Relaxed structures: Zn0.6875Cd0.3125Se/MgS on Zn0.75Cd0.25Se(001)

Each layer is strained to the substrate's lattice, and an alloy is one quasirandom cell.

Bulk MgS, strained in its (001) plane (MgS), relaxed in r2SCAN+rVV10:
{"group": "Imm2", "cell": {"a": 4.076, "b": 4.076, "c": 5.487}, "sites": [["Mg", "2b", 0, 0.5, 0.1249], ["S", "2a", 0, 0, 0.8751]]}

A superlattice of the two layers (6 Cd, 24 Mg, 24 S, 24 Se and 18 Zn atoms), relaxed in r2SCAN:
96
Lattice="8.1515 0 0 0 8.1515 0 0 0 33.9714" pbc="T T T"
Zn 4.081 4.081 0.748
Cd 4.085 8.149 0.729
Zn 8.146 8.148 0.701
Zn 8.147 4.08 0.753
Se 2.037 4.082 2.154
Se 6.116 4.091 2.176
Se 1.918 8.148 2.198
Se 6.237 8.144 2.223
Zn 2.001 2.043 3.549
Zn 6.153 2.047 3.564
Zn 2 6.111 3.565
Zn 6.154 6.113 3.612
Se 4.069 1.946 4.875
Se 4.055 6.218 4.918
Se 0.009 2.051 4.997
Se 0.027 6.105 5.043
Zn 0.023 0.025 6.419
Zn 4.047 0.029 6.403
Zn 0.025 4.055 6.418
Cd 4.037 4.064 6.432
Se 6.109 0.006 7.762
Se 2.036 0.114 7.874
Se 6.229 4.077 7.859
Se 1.908 3.973 7.972
Zn 1.984 2.028 9.465
Cd 6.155 2.017 9.475
Cd 1.992 6.144 9.452
Cd 6.175 6.142 9.465
Se 3.962 2.137 10.925
Se 4.08 6.006 11.035
Se 0.103 2.01 11.077
Se 0.01 6.134 11.19
Zn 0.028 0.024 12.549
Cd 4.061 0.029 12.494
Zn 0.024 4.046 12.504
Zn 4.053 4.043 12.486
Se 6.11 4.045 13.879
Se 2.043 4.062 13.927
Se 1.951 0.006 14.048
Se 6.21 0.017 14.001
Zn 6.13 6.078 15.311
Zn 2.022 2.065 15.382
Zn 6.131 2.064 15.358
Zn 2.023 6.08 15.359
Se 4.084 2.043 16.737
Se 4.089 6.102 16.711
Se 8.14 6.082 16.75
Se 8.146 2.062 16.778
Mg 4.081 4.08 18.277
Mg 8.148 4.08 18.32
Mg 4.081 8.141 18.256
Mg 8.148 8.14 18.268
S 2.042 8.144 19.643
S 2.05 4.078 19.669
S 6.104 4.077 19.678
S 6.111 8.145 19.653
Mg 2.042 2.03 21.031
Mg 6.111 2.029 21.038
Mg 2.042 6.117 21.04
Mg 6.111 6.117 21.046
S 0.003 2.035 22.406
S 4.074 2.034 22.411
S 0.002 6.113 22.412
S 4.075 6.113 22.417
Mg 0.001 -0.001 23.787
Mg 4.076 -0.001 23.787
Mg 0.001 4.072 23.788
Mg 4.076 4.072 23.788
S 2.039 4.074 25.165
S 6.114 4.074 25.164
S 2.04 8.15 25.156
S 6.113 8.151 25.155
Mg 2.043 2.031 26.537
Mg 6.11 2.031 26.537
Mg 2.043 6.117 26.536
Mg 6.11 6.117 26.536
S 0.001 2.021 27.899
S 4.076 2.029 27.918
S 0.001 6.129 27.9
S 4.076 6.121 27.919
Mg 0.002 4.074 29.242
Mg 0.002 0 29.301
Mg 4.075 0 29.312
Mg 4.075 4.075 29.286
S 2.016 4.074 30.628
S 6.137 4.074 30.622
S 2.034 0.002 30.693
S 6.118 0.001 30.689
Mg 2.016 2.067 32.039
Mg 6.136 2.067 32.031
Mg 2.016 6.085 32.033
Mg 6.136 6.084 32.027
S 4.079 5.989 33.343
S 8.147 2.051 33.447
S 4.08 2.165 33.353
S 8.148 6.102 33.438
